Relaxed surfaces of TaBi2NaO6 (Pa-3)

Miller indices refer to the conventional cell with roughly a = 8.5 Å. A slab's termination, or an adsorbate's site, needn't be the most stable one. Unless it was free, the lattice is the bulk crystal's, which may come from another functional.

A (111) slab (24 Bi, 12 Na, 72 O and 12 Ta atoms), relaxed in r2SCAN with the first 44 atoms held:
120
Lattice="12.1334 0 0 6.0667 10.5078 0 0 0 29.7603" pbc="T T F"
Na 0 0 12.403
Na 6.067 0 12.403
Na 3.033 5.254 12.403
Na 9.1 5.254 12.403
Bi 8.548 1.432 13.416
Bi 3.033 2.389 13.416
O 11.001 4.156 13.379
Bi 6.619 6.686 13.416
O 15.167 7.449 13.379
O 10.232 9.411 13.379
O 6.538 1.924 13.763
O 4.464 3.884 13.763
O 13.737 3.884 13.764
O 7.198 4.7 13.763
O 8.629 7.177 13.764
O 14.034 9.954 13.764
O 12.133 1.651 14.148
O 7.497 9.683 14.148
O 16.77 9.681 14.148
Bi 12.133 7.005 14.318
Ta 6.067 3.503 14.88
Ta 12.133 3.503 14.88
Ta 9.1 8.757 14.88
Ta 15.167 8.757 14.88
Bi 0 0 15.442
O 12.134 5.354 15.612
O 10.703 7.83 15.612
O 13.563 7.832 15.612
O 4.935 2.305 15.997
O 7.67 3.121 15.997
O 10.53 3.121 15.996
O 5.596 5.081 15.997
O 16.299 7.559 15.996
O 9.571 10.336 15.996
Bi 5.514 0.319 16.344
Bi 9.1 4.616 16.344
Bi 3.586 5.573 16.344
O 13.266 2.85 16.381
O 7.968 8.102 16.381
O 15.166 10.064 16.381
Na 3.033 1.751 17.357
Na 9.1 1.751 17.357
Na 6.067 7.005 17.357
Na 12.133 7.005 17.357
Na 15.227 8.717 7.852
O 10.767 7.218 8.378
O 5.11 7.968 8.42
O 1.933 2.521 8.818
O 13.171 8.259 8.766
O 9.902 10.468 8.815
Bi 9.228 5.928 8.858
O 9.507 0.166 8.984
O 5.982 5.191 9.145
O 12.934 5.285 9.127
Bi 12.037 10.098 9.084
O 7.416 2.369 9.194
O 10.153 3.158 9.244
Bi 2.779 4.365 9.349
O 7.801 7.43 9.268
O 4.564 2.668 9.37
Bi 17.845 10.352 9.417
Ta 12.173 6.86 9.756
Ta 5.946 7.037 9.775
Ta 3.086 1.37 9.85
Ta 9.064 1.752 9.957
Bi 6.161 3.541 10.408
O 1.657 0.322 10.638
O 10.56 5.936 10.643
O 11.467 8.875 10.693
O 4.124 6.485 10.762
O 10.981 1.203 10.917
O 5.631 8.801 10.877
Bi 11.284 3.481 11.159
O 2.791 3.141 11.309
O 13.376 6.911 11.284
O 4.13 0.745 11.43
O 8.022 0.836 11.434
Bi 15.134 8.158 11.379
Bi 9.419 9.191 11.411
O 6.966 6.276 11.479
O 9.221 3.083 11.592
Bi 12.63 3.156 18.31
O 4.397 5.598 18.302
O 9.1 6.379 18.296
Bi 8.695 8.458 18.31
Bi 15.332 9.317 18.321
O 4.789 0.78 18.531
O 7.74 0.264 18.626
O 1.252 1.187 18.686
O 9.05 3.701 18.659
O 10.715 0.303 18.783
O 2.433 3.788 18.78
Bi 5.858 3.93 18.81
O 13.876 6.572 19.079
O 6.667 8.361 19.081
O 11.75 8.686 19.254
O 7.003 5.327 19.892
Ta 3.075 5.3 20.025
Ta 12.369 10.443 19.997
Ta 12.201 0.281 20.129
Ta 9.154 5.507 20.066
O 11.092 5.545 20.143
Bi 3.342 1.42 20.255
Bi 8.962 2.205 20.279
O 6.834 2.023 20.388
O 4.523 3.953 20.484
Bi 12.575 7.168 20.6
O 4.122 6.768 20.693
O 7.998 10.399 20.81
O 11.757 1.851 20.928
O 8.867 7.043 21.021
Bi 6.098 7.455 20.954
O 13.453 9.555 21.13
O 4.789 0.222 21.23
O 17.506 9.459 21.223
O 8.963 4.021 21.388
O 13.961 5.052 21.352
Na 11.953 3.961 21.629
Na 6.523 3.845 21.78
Na 9.459 9.029 21.806

A (100) slab (16 Bi, 8 Na, 48 O and 8 Ta atoms), relaxed in r2SCAN with the first 40 atoms held:
80
Lattice="8.5796 0 0 0 8.5796 0 0 0 31.6377" pbc="T T F"
O 8.246 0.333 11.74
O 4.623 4.622 11.74
Bi 2.535 1.754 11.92
Bi 1.754 6.044 11.92
O 1.934 0.334 13.341
O 3.957 2.356 13.34
O 2.356 4.623 13.341
O 0.333 6.645 13.34
Ta 0 0 13.674
Na 4.29 0 13.674
Na 0 4.29 13.674
Ta 4.29 4.29 13.674
O 8.247 1.934 14.008
O 6.224 3.956 14.007
O 4.622 6.224 14.008
O 6.645 8.246 14.007
Bi 6.825 2.535 15.428
Bi 6.044 6.825 15.428
O 3.956 3.957 15.608
O 0.334 8.247 15.608
O 8.246 3.957 16.03
O 4.623 8.247 16.03
Bi 2.535 2.535 16.209
Bi 1.754 6.825 16.209
O 3.957 1.934 17.63
O 1.934 3.956 17.631
O 0.333 6.224 17.63
O 2.356 8.246 17.631
Na 0 0 17.964
Ta 4.29 0 17.964
Ta 0 4.29 17.964
Na 4.29 4.29 17.964
O 6.224 0.334 18.296
O 8.247 2.356 18.297
O 6.645 4.623 18.296
O 4.622 6.645 18.297
Bi 6.825 1.754 19.718
Bi 6.044 6.044 19.718
O 3.956 0.333 19.898
O 0.334 4.622 19.898
O 0.017 3.881 7.574
O 4.273 8.171 7.574
Bi 1.599 2.48 8.153
Bi 2.69 6.77 8.153
O 3.899 2.146 8.913
O 0.391 6.435 8.913
O 2.044 4.23 9.199
O 2.246 8.519 9.199
Ta 4.362 0.412 9.272
Ta 8.507 4.702 9.272
Na 4.338 4.185 9.442
Na 8.532 8.474 9.442
O 6.273 0.525 9.647
O 6.596 4.815 9.647
O 0.049 2.37 9.733
O 4.241 6.66 9.733
Bi 7.058 1.905 11.07
Bi 5.811 6.195 11.07
O 4.027 0.445 11.266
O 0.263 4.735 11.266
O 8.317 0.445 20.371
O 4.553 4.735 20.371
Bi 2.769 1.905 20.567
Bi 1.521 6.195 20.567
O 4.338 2.37 21.905
O 8.531 6.66 21.905
O 1.983 0.525 21.991
O 2.306 4.815 21.991
Na 0.048 4.185 22.196
Na 4.242 8.474 22.196
Ta 0.072 0.412 22.365
O 6.333 4.23 22.438
Ta 4.217 4.702 22.365
O 6.536 8.519 22.438
O 8.189 2.146 22.725
O 4.68 6.435 22.725
Bi 5.889 2.48 23.485
Bi 6.98 6.77 23.485
O 4.306 3.881 24.064
O 8.563 8.171 24.064

A (111) slab (24 Bi, 12 Na, 72 O and 12 Ta atoms), relaxed in r2SCAN with the first 40 atoms held:
120
Lattice="12.1334 0 0 6.0667 10.5078 0 0 0 28.7849" pbc="T T F"
Na 0 0 12.403
Na 6.067 0 12.403
Na 3.033 5.254 12.403
Na 9.1 5.254 12.403
Bi 8.548 1.432 13.416
Bi 3.033 2.389 13.416
O 11.001 4.156 13.379
Bi 6.619 6.686 13.416
O 15.167 7.449 13.379
O 10.232 9.411 13.379
O 6.538 1.924 13.763
O 4.464 3.884 13.763
O 13.737 3.884 13.764
O 7.198 4.7 13.763
O 8.629 7.177 13.764
O 14.034 9.954 13.764
O 12.133 1.651 14.148
O 7.497 9.683 14.148
O 16.77 9.681 14.148
Bi 12.133 7.005 14.318
Ta 6.067 3.503 14.88
Ta 12.133 3.503 14.88
Ta 9.1 8.757 14.88
Ta 15.167 8.757 14.88
Bi 0 0 15.442
O 12.134 5.354 15.612
O 10.703 7.83 15.612
O 13.563 7.832 15.612
O 4.935 2.305 15.997
O 7.67 3.121 15.997
O 10.53 3.121 15.996
O 5.596 5.081 15.997
O 16.299 7.559 15.996
O 9.571 10.336 15.996
Bi 5.514 0.319 16.344
Bi 9.1 4.616 16.344
Bi 3.586 5.573 16.344
O 13.266 2.85 16.381
O 7.968 8.102 16.381
O 15.166 10.064 16.381
Na 6.067 3.503 7.681
Na 12.356 3.453 7.907
Na 8.946 8.589 7.907
Na 15.098 8.974 7.907
O 8.29 0.564 8.433
O 2.41 3.046 8.433
O 7.5 6.898 8.433
O 2.986 0.21 8.477
O 10.458 2.481 8.477
O 4.756 7.817 8.477
O 12.809 5.444 8.804
O 10.443 7.201 8.804
O 13.148 8.371 8.804
Bi 0 0 9.252
O 5.024 2.207 9.27
O 7.71 3.247 9.27
O 5.466 5.053 9.27
Bi 14.943 4.915 9.404
Bi 8.919 5.617 9.404
Bi 12.538 10.483 9.404
Ta 3.075 1.605 9.639
Ta 9.206 1.86 9.639
Ta 5.919 7.043 9.639
Ta 12.133 7.005 9.715
O 10.454 0.474 10.417
O 1.251 1.217 10.417
O 6.495 8.816 10.417
Bi 6.067 3.503 10.646
O 10.934 5.771 10.946
O 13.802 6.583 10.946
O 11.664 8.662 10.946
O 7.618 0.973 11.023
O 3.1 3.424 11.023
O 7.481 6.111 11.023
O 3.939 0.618 11.159
O 9.629 3.102 11.159
O 4.632 6.788 11.159
Bi 11.623 3.807 11.479
Bi 15.158 8.162 11.479
Bi 9.619 9.046 11.479
Na 2.98 1.701 17.291
Na 9.17 1.73 17.291
Na 6.05 7.076 17.291
Na 12.133 7.005 17.352
O 4.76 0.546 18.237
O 7.312 0.619 18.227
O 9.28 3.85 18.237
O 2.947 3.866 18.227
O 7.942 6.023 18.227
O 4.16 6.112 18.237
Bi 13.086 3.366 18.779
Bi 8.505 8 18.779
Bi 14.809 9.65 18.779
O 13.477 6.019 19.064
O 10.608 6.335 19.064
O 12.315 8.661 19.064
Bi 6.067 3.503 19.225
O 10.321 0.707 19.325
O 1.518 1.216 19.325
O 6.361 8.585 19.325
Ta 5.95 0.097 19.768
Ta 9.074 5.104 19.768
Ta 3.176 5.306 19.768
Bi 12.133 7.005 20.326
O 5.577 1.887 20.447
O 7.711 3.886 20.447
O 4.912 4.734 20.447
Ta 0 0 20.496
O 14.241 3.956 20.617
O 8.439 6.705 20.617
O 13.721 10.355 20.617
O 10.37 4.02 20.732
O 15.6 6.971 20.732
O 10.429 10.025 20.732
Bi 3.02 1.137 21.011
Bi 9.639 2.047 21.011
Bi 5.541 7.324 21.011
O 11.653 1.532 21.456
O 17.114 9.326 21.456
O 7.633 10.158 21.456

A (110) slab (16 Bi, 8 Na, 48 O and 8 Ta atoms), relaxed in r2SCAN with the first 32 atoms held:
80
Lattice="8.5796 0 0 0 12.1334 0 0 0 26.8611" pbc="T T F"
O 1.934 -0.001 11.443
Bi 6.825 9.1 11.362
Ta 0 0 11.914
Na 4.29 0 11.914
Bi 6.044 3.586 11.914
O 6.645 5.596 11.913
Ta 0 6.067 11.914
Na 4.29 6.067 11.914
O 1.934 6.538 11.915
Bi 2.535 8.548 11.914
O 6.645 0.001 12.385
Bi 1.754 3.033 12.466
O 0.333 1.604 13.046
O 0.334 4.464 13.046
O 4.623 4.166 13.344
O 3.957 7.968 13.344
O 8.247 7.198 13.517
O 0.334 11.001 13.517
O 4.622 1.43 13.815
O 4.623 10.703 13.815
Bi 6.044 0 14.395
O 2.356 3.033 14.476
Na 0 3.033 14.947
Ta 4.29 3.033 14.947
Bi 6.825 6.619 14.947
O 6.224 8.629 14.946
Na 0 9.1 14.947
Ta 4.29 9.1 14.947
O 2.356 9.571 14.948
Bi 1.754 11.581 14.947
O 6.224 3.034 15.418
Bi 2.535 6.067 15.499
O 4.762 7.754 7.665
O 5.147 4.672 7.82
O 8.147 6.455 7.755
O 0.275 0.683 8.036
O 2.458 4.224 8.384
Bi 6.196 6.382 8.61
O 5.756 2.216 8.82
Ta 4.215 3.372 8.833
Bi 1.412 6.051 8.785
Na 0.037 9.019 8.792
Bi 6.999 0.425 8.921
Na 0.736 2.801 8.913
Ta 4.2 9.021 8.971
O 4.233 10.907 8.989
O 2.334 8.848 9.057
O 3.03 1.772 9.163
Bi 2.151 12.019 9.167
O 6.285 9.013 9.381
O 0.333 4.976 10.275
O 8.056 1.306 10.525
O 4.475 4.107 10.55
O 4.266 8.181 10.738
O 8.222 10.613 10.694
O 8.272 7.668 10.793
O 8.556 6.985 16.123
O 3.982 7.499 16.068
O 3.932 4.554 16.167
O 3.766 1.727 16.336
O 0.185 11.06 16.311
O 4.622 10.19 16.586
O 1.995 6.153 17.48
O 7.32 1.261 17.698
Bi 6.441 3.148 17.694
O 6.623 6.318 17.804
Na 5.026 0.232 17.948
Bi 2.709 2.609 17.94
O 8.522 4.26 17.872
Ta 8.49 6.146 17.89
O 1.467 0.818 18.041
Ta 8.504 11.795 18.028
Na 4.327 6.148 18.069
Bi 5.702 9.116 18.077
Bi 1.906 8.785 18.251
O 6.748 10.943 18.477
O 4.565 2.351 18.825
O 0.858 10.494 19.041
O 3.857 8.711 19.106
O 0.472 7.413 19.196

A (201) slab (24 Bi, 12 Na, 72 O and 12 Ta atoms), relaxed in r2SCAN with the first 44 atoms held:
120
Lattice="8.5796 0 0 0 19.1845 0 0 0 26.0615" pbc="T T F"
O 0.333 2.256 10.908
Bi 6.825 16.831 10.938
O 4.622 1.581 11.316
Bi 2.535 6.191 11.287
O 4.622 11.55 11.505
O 2.356 13.28 11.625
Bi 2.535 16.481 11.636
O 3.956 18.022 11.734
O 1.934 4.284 11.923
O 0.334 9.025 12.032
Ta 0 3.837 12.072
Na 4.29 3.837 12.072
Na 0 13.429 12.072
Ta 4.29 13.429 12.072
O 8.246 17.834 12.111
O 6.645 3.39 12.22
O 4.623 8.836 12.409
Bi 6.044 10.377 12.507
O 6.224 13.579 12.518
O 3.957 15.308 12.638
O 3.957 6.093 12.827
Bi 6.044 1.483 12.856
O 8.247 5.418 13.235
Bi 1.754 10.028 13.205
O 8.247 15.387 13.423
O 1.934 17.116 13.543
Bi 1.754 1.134 13.555
O 0.334 2.674 13.653
O 2.356 8.121 13.842
O 4.623 2.486 14.03
Na 0 7.674 13.99
Ta 4.29 7.674 13.99
O 3.956 12.862 13.95
Ta 0 17.266 13.99
Na 4.29 17.266 13.99
O 6.224 7.227 14.138
O 8.246 12.673 14.327
Bi 6.825 14.214 14.425
O 6.645 17.416 14.437
O 0.333 19.145 14.557
O 0.333 9.93 14.745
Bi 6.825 5.32 14.775
Bi 2.535 13.865 15.124
O 4.622 9.255 15.153
O 1.182 16.86 7.208
O 4.874 4.372 7.317
Bi 2.43 18.684 7.524
O 3.647 13.643 7.668
O 6.835 15.697 7.808
O 2.271 5.68 7.886
O 8.162 3.457 7.964
Na 0.052 5.903 8.046
Bi 2.511 9.292 7.958
Na 4.442 15.665 8.231
Ta 0.003 15.816 8.239
Ta 4.026 5.839 8.269
O 4.232 7.707 8.308
O 0.986 0.694 8.442
O 0.558 10.411 8.441
Bi 5.082 12.599 8.523
O 3.737 10.869 8.586
O 3.836 1.043 8.744
Bi 6.237 3.623 8.782
O 6.309 5.756 8.858
Bi 1.27 2.73 9.001
O 0.539 14.228 9.07
O 3.326 17.736 9.207
O 8.243 7.787 9.471
Bi 1.822 12.532 9.616
O 8.504 16.961 9.718
O 2.091 9 9.988
O 6.207 18.668 9.996
O 3.983 5.224 10.086
Ta 0.106 9.644 10.125
Ta 4.407 0.015 10.176
Na 4.463 9.397 10.167
O 4.703 13.94 10.219
Na 8.471 0.092 10.265
O 8.301 5.038 10.527
Bi 6.963 6.689 10.634
O 6.735 9.752 10.61
O 0.425 11.452 10.893
O 4.715 0.059 15.168
Bi 2.673 4.822 15.428
O 2.445 1.759 15.452
O 4.011 6.473 15.534
Na 4.181 11.419 15.796
O 0.413 16.756 15.843
Ta 4.396 1.866 15.936
Na 0.173 2.114 15.894
Ta 0.118 11.496 15.885
O 8.273 6.287 15.976
O 6.381 2.511 16.073
O 1.917 12.028 16.066
O 4.215 13.734 16.344
Bi 6.112 18.163 16.446
O 3.953 3.724 16.591
O 7.615 12.959 16.854
O 4.829 16.468 16.992
Bi 5.56 8.781 17.06
O 2.019 5.755 17.203
Bi 1.947 7.888 17.279
O 8.126 10.467 17.317
O 8.027 0.642 17.476
Bi 0.792 18.097 17.538
O 4.848 1.099 17.621
O 5.276 10.817 17.619
O 8.521 3.804 17.753
Ta 8.316 5.672 17.793
Ta 4.293 14.879 17.822
Na 0.152 15.03 17.83
Na 4.342 5.607 18.016
Bi 6.801 2.218 18.103
O 3.872 8.054 18.098
O 6.561 5.831 18.175
O 2.545 14.999 18.254
O 7.936 17.052 18.393
Bi 6.72 12.011 18.537
O 0.585 7.139 18.744
O 5.472 13.835 18.854
